Relaxed structures from a DFT study of the reaction Al* + NbCl5(g) → [1 Nb in Al's place, with 2 Cl adsorbed]* + AlCl3(g) at a top Al atom (originally bonded to 3 O) on bare amorphous Al2O3

They can include metastable forms and reference structures, such as a clean host or a free molecule. Learned potentials proposed many of the starting structures, and made any amorphous part.

A slab (Al35Cl2H6NbO57), relaxed in r2SCAN+rVV10 with the first 52 atoms held:
101
Lattice="10.3634 0 0 -0.0736 10.699 0 0 0 30" pbc="T T F"
H 0.559 4.656 6
H 9.607 0.713 6.199
H 5.632 10.403 6.731
O 0.467 5.129 6.829
O 9.748 10.666 6.761
H 9.216 6.821 7.071
O 5.081 10.394 7.52
H 5.85 3.325 7.611
H 1.074 0.032 7.696
O 8.667 6.339 7.703
O 9.895 2.857 7.856
O 7.309 9.059 7.923
O 7.394 1.112 8.008
O 5.21 2.731 8.013
O 2.407 3.369 8.13
Al 9.449 4.684 8.081
Al 1.776 5.05 8.104
O 2.843 6.349 8.106
Al 8.641 10.293 8.097
O 1.708 0.529 8.281
Al 1.059 2.227 8.485
Al 5.694 1.061 8.626
O 7.882 4.029 8.639
O 9.609 8.793 8.656
Al 8.473 2.212 8.85
Al 5.698 9.097 8.78
Al 8.071 7.672 8.858
O 3.776 9.044 9.201
Al 3.864 3.176 9.336
O 0.419 4.942 9.326
O 9.387 0.712 9.424
Al 3.141 7.388 9.432
O 4.031 1.361 9.509
O 6.329 7.542 9.528
Al 2.936 10.63 9.5
O 5.972 10.427 9.972
Al 6.879 4.149 10.114
O 0.801 2.328 10.245
O 5.134 4.168 10.174
Al 10.305 8.272 10.16
O 1.593 7.613 10.329
O 9.011 7.104 10.36
O 7.605 2.534 10.503
O 2.728 4.054 10.619
Al 0.226 0.58 10.739
O 4.096 6.629 10.674
Al 0.954 4.024 10.781
O 1.936 10.629 10.955
O 7.274 5.504 11.122
Al 5.875 6.843 11.183
O 9.971 9.604 11.252
Al 4.009 4.947 11.604
Al 5.853 10.144 11.693
Al 8.941 6.032 11.754
Al 8.109 1.869 12.035
O 10.122 4.616 11.975
Al 1.851 7.185 12.05
O 9.786 1.368 12.161
O 6.246 8.414 12.151
O 7.237 0.392 12.467
O 0.129 7.326 12.503
O 2.457 5.618 12.593
O 5.198 5.96 12.646
O 4.358 10.516 12.617
Al 2.459 10.37 12.695
O 4.553 3.477 12.756
Al 10.059 8.989 12.896
O 2.572 8.483 12.995
O 2.223 1.424 13.329
O 7.589 2.782 13.51
O 8.52 5.856 13.472
O 0.78 10.192 13.562
Al 0.381 1.266 13.7
O 8.523 9.018 13.746
Al 3.43 2.567 13.828
Al 9.839 4.585 13.825
Al 6.874 8.381 13.818
Al 5.899 3.184 13.953
Al 7.864 10.648 14.094
O -0.011 2.942 14.23
Al 2.442 5.307 14.323
Al 4.845 0.007 14.409
Al 5.121 6.051 14.359
O 4.909 1.764 14.538
O 6.341 9.916 14.619
O 0.743 5.562 14.734
O 9.198 0.892 14.755
Al 2.748 8.323 14.784
O 2.937 3.814 14.882
O 6.093 4.666 14.911
O 3.509 6.645 14.911
O 6.444 7.093 14.852
Al 7.662 5.703 15.04
Al 8.727 2.626 15.101
O 3.536 9.785 15.14
O 8.817 4.401 15.434
O 1.207 8.043 15.703
O 8.752 6.96 16.045
Nb 0.133 6.64 16.177
Cl 7.279 2.058 16.627
Cl 0.747 5.862 18.231

A slab (Al35Cl2H6NbO57), relaxed in r2SCAN+rVV10 with the first 52 atoms held:
101
Lattice="10.3634 0 0 -0.0736 10.699 0 0 0 30" pbc="T T F"
H 0.559 4.656 6
H 9.607 0.713 6.199
H 5.632 10.403 6.731
O 0.467 5.129 6.829
O 9.748 10.666 6.761
H 9.216 6.821 7.071
O 5.081 10.394 7.52
H 5.85 3.325 7.611
H 1.074 0.032 7.696
O 8.667 6.339 7.703
O 9.895 2.857 7.856
O 7.309 9.059 7.923
O 7.394 1.112 8.008
O 5.21 2.731 8.013
O 2.407 3.369 8.13
Al 9.449 4.684 8.081
Al 1.776 5.05 8.104
O 2.843 6.349 8.106
Al 8.641 10.293 8.097
O 1.708 0.529 8.281
Al 1.059 2.227 8.485
Al 5.694 1.061 8.626
O 7.882 4.029 8.639
O 9.609 8.793 8.656
Al 8.473 2.212 8.85
Al 5.698 9.097 8.78
Al 8.071 7.672 8.858
O 3.776 9.044 9.201
Al 3.864 3.176 9.336
O 0.419 4.942 9.326
O 9.387 0.712 9.424
Al 3.141 7.388 9.432
O 4.031 1.361 9.509
O 6.329 7.542 9.528
Al 2.936 10.63 9.5
O 5.972 10.427 9.972
Al 6.879 4.149 10.114
O 0.801 2.328 10.245
O 5.134 4.168 10.174
Al 10.305 8.272 10.16
O 1.593 7.613 10.329
O 9.011 7.104 10.36
O 7.605 2.534 10.503
O 2.728 4.054 10.619
Al 0.226 0.58 10.739
O 4.096 6.629 10.674
Al 0.954 4.024 10.781
O 1.936 10.629 10.955
O 7.274 5.504 11.122
Al 5.875 6.843 11.183
O 9.971 9.604 11.252
Al 4.009 4.947 11.604
Al 5.905 10.138 11.694
Al 8.954 6.037 11.782
O 9.993 4.499 11.912
Al 8.136 1.847 11.973
Al 1.827 7.167 12.057
O 9.81 1.366 12.19
O 6.305 8.418 12.177
O 7.256 0.428 12.515
O 0.095 7.311 12.51
O 2.39 5.598 12.629
O 4.407 10.519 12.587
O 4.603 3.468 12.676
O 5.18 5.967 12.652
Al 2.51 10.372 12.688
Al 10.088 9 12.912
O 2.549 8.499 12.955
O 7.691 3.059 13.169
O 2.332 1.431 13.324
O 8.486 5.756 13.498
Al 9.247 4.099 13.595
O 0.788 10.246 13.559
Al 0.496 1.306 13.652
Al 3.549 2.588 13.814
Al 6.017 3.276 13.787
O 8.57 9.075 13.801
Al 6.919 8.395 13.865
Al 7.979 0.008 14.147
O 0.158 2.953 14.24
Al 4.905 0.038 14.364
Al 2.381 5.286 14.384
Al 5.116 6.056 14.373
O 5.102 1.802 14.47
Al 2.762 8.347 14.747
O 6.385 9.942 14.66
O 9.082 1.049 14.932
O 3.083 3.842 14.86
O 6.092 4.656 14.895
O 3.498 6.671 14.894
O 6.471 7.082 14.863
O 3.554 9.832 15.047
O 0.804 5.486 15.126
Al 7.689 5.641 15.106
O 8.623 4.1 15.402
O 1.18 8.174 15.576
Al 9.503 2.622 15.707
O 8.774 6.752 16.111
Nb 0.217 6.761 16.27
Cl 10.324 2.36 17.611
Cl 0.897 6.318 18.409

A slab (Al35Cl2H6NbO57), relaxed in r2SCAN+rVV10 with the first 52 atoms held:
101
Lattice="10.3634 0 0 -0.0736 10.699 0 0 0 30" pbc="T T F"
H 0.559 4.656 6
H 9.607 0.713 6.199
H 5.632 10.403 6.731
O 0.467 5.129 6.829
O 9.748 10.666 6.761
H 9.216 6.821 7.071
O 5.081 10.394 7.52
H 5.85 3.325 7.611
H 1.074 0.032 7.696
O 8.667 6.339 7.703
O 9.895 2.857 7.856
O 7.309 9.059 7.923
O 7.394 1.112 8.008
O 5.21 2.731 8.013
O 2.407 3.369 8.13
Al 9.449 4.684 8.081
Al 1.776 5.05 8.104
O 2.843 6.349 8.106
Al 8.641 10.293 8.097
O 1.708 0.529 8.281
Al 1.059 2.227 8.485
Al 5.694 1.061 8.626
O 7.882 4.029 8.639
O 9.609 8.793 8.656
Al 8.473 2.212 8.85
Al 5.698 9.097 8.78
Al 8.071 7.672 8.858
O 3.776 9.044 9.201
Al 3.864 3.176 9.336
O 0.419 4.942 9.326
O 9.387 0.712 9.424
Al 3.141 7.388 9.432
O 4.031 1.361 9.509
O 6.329 7.542 9.528
Al 2.936 10.63 9.5
O 5.972 10.427 9.972
Al 6.879 4.149 10.114
O 0.801 2.328 10.245
O 5.134 4.168 10.174
Al 10.305 8.272 10.16
O 1.593 7.613 10.329
O 9.011 7.104 10.36
O 7.605 2.534 10.503
O 2.728 4.054 10.619
Al 0.226 0.58 10.739
O 4.096 6.629 10.674
Al 0.954 4.024 10.781
O 1.936 10.629 10.955
O 7.274 5.504 11.122
Al 5.875 6.843 11.183
O 9.971 9.604 11.252
Al 4.009 4.947 11.604
Al 5.895 10.145 11.693
Al 8.936 6.022 11.772
Al 8.121 1.905 12.025
O 10.093 4.563 11.979
Al 1.835 7.182 12.048
O 9.806 1.377 12.193
O 6.284 8.415 12.173
O 7.268 0.41 12.474
O 0.111 7.324 12.509
O 2.43 5.616 12.592
O 4.392 10.516 12.6
O 4.524 3.486 12.725
O 5.192 5.959 12.652
Al 2.493 10.371 12.686
Al 10.066 8.997 12.903
O 2.56 8.497 12.97
O 2.294 1.409 13.339
O 7.575 2.981 13.262
O 8.514 5.803 13.502
O 0.776 10.215 13.574
Al 0.449 1.276 13.676
Al 5.955 3.247 13.811
Al 9.695 4.416 13.797
O 8.549 9.064 13.791
Al 3.48 2.581 13.855
Al 6.899 8.397 13.856
Al 7.956 0.007 14.098
O 0.199 2.922 14.319
Al 2.392 5.287 14.32
Al 4.873 0.03 14.381
Al 5.104 6.051 14.369
O 5.013 1.794 14.515
O 6.369 9.95 14.645
O 0.668 5.485 14.744
Al 2.751 8.333 14.756
O 9.093 1.015 14.88
O 2.978 3.833 14.898
O 6.065 4.648 14.918
O 3.476 6.645 14.897
O 6.452 7.079 14.853
Al 7.645 5.625 15.056
O 3.554 9.797 15.096
O 8.732 4.214 15.438
O 1.175 8.068 15.609
Al 9.4 2.596 15.666
Nb 0.156 6.639 16.14
O 8.743 6.818 16.077
Cl 9.971 2.255 17.658
Cl 0.899 5.9 18.161

A slab (Al35Cl2H6NbO57), relaxed in r2SCAN+rVV10 with the first 52 atoms held:
101
Lattice="10.3634 0 0 -0.0736 10.699 0 0 0 30" pbc="T T F"
H 0.559 4.656 6
H 9.607 0.713 6.199
H 5.632 10.403 6.731
O 0.467 5.129 6.829
O 9.748 10.666 6.761
H 9.216 6.821 7.071
O 5.081 10.394 7.52
H 5.85 3.325 7.611
H 1.074 0.032 7.696
O 8.667 6.339 7.703
O 9.895 2.857 7.856
O 7.309 9.059 7.923
O 7.394 1.112 8.008
O 5.21 2.731 8.013
O 2.407 3.369 8.13
Al 9.449 4.684 8.081
Al 1.776 5.05 8.104
O 2.843 6.349 8.106
Al 8.641 10.293 8.097
O 1.708 0.529 8.281
Al 1.059 2.227 8.485
Al 5.694 1.061 8.626
O 7.882 4.029 8.639
O 9.609 8.793 8.656
Al 8.473 2.212 8.85
Al 5.698 9.097 8.78
Al 8.071 7.672 8.858
O 3.776 9.044 9.201
Al 3.864 3.176 9.336
O 0.419 4.942 9.326
O 9.387 0.712 9.424
Al 3.141 7.388 9.432
O 4.031 1.361 9.509
O 6.329 7.542 9.528
Al 2.936 10.63 9.5
O 5.972 10.427 9.972
Al 6.879 4.149 10.114
O 0.801 2.328 10.245
O 5.134 4.168 10.174
Al 10.305 8.272 10.16
O 1.593 7.613 10.329
O 9.011 7.104 10.36
O 7.605 2.534 10.503
O 2.728 4.054 10.619
Al 0.226 0.58 10.739
O 4.096 6.629 10.674
Al 0.954 4.024 10.781
O 1.936 10.629 10.955
O 7.274 5.504 11.122
Al 5.875 6.843 11.183
O 9.971 9.604 11.252
Al 4.009 4.947 11.604
Al 5.871 10.112 11.68
Al 8.951 6.029 11.763
Al 8.107 1.821 11.984
O 10.159 4.648 11.983
Al 1.852 7.167 12.053
O 9.783 1.354 12.181
O 6.266 8.397 12.165
O 7.269 0.347 12.437
O 0.126 7.327 12.479
O 2.475 5.626 12.642
O 5.215 5.94 12.645
O 4.393 10.541 12.579
O 4.553 3.452 12.694
Al 2.498 10.368 12.69
O 2.573 8.509 12.943
Al 10.099 8.983 12.909
O 2.288 1.446 13.308
O 7.563 2.749 13.433
O 8.533 5.83 13.486
Al 0.49 1.312 13.637
O 0.775 10.248 13.559
Al 3.463 2.609 13.838
Al 5.897 3.236 13.847
Al 6.903 8.353 13.836
O 8.555 9.013 13.764
Al 9.962 4.729 13.885
O 0.055 2.976 14.123
Al 7.879 10.621 14.062
Al 4.877 0.04 14.358
Al 2.392 5.377 14.423
Al 5.125 6.043 14.364
O 4.986 1.799 14.532
O 6.355 9.917 14.608
Al 2.782 8.349 14.737
Al 8.803 2.671 14.798
O 0.732 5.671 14.84
O 9.035 0.959 14.887
O 3.005 3.874 14.869
O 6.094 4.638 14.895
O 3.552 6.698 14.91
O 6.469 7.067 14.864
O 3.522 9.857 15.04
Al 7.695 5.669 15.067
O 8.702 4.24 15.431
O 1.232 8.128 15.54
O 8.823 6.752 16.043
Nb 0.194 6.939 16.497
Cl 1.25 5.308 17.761
Cl 10.239 8.339 18.322
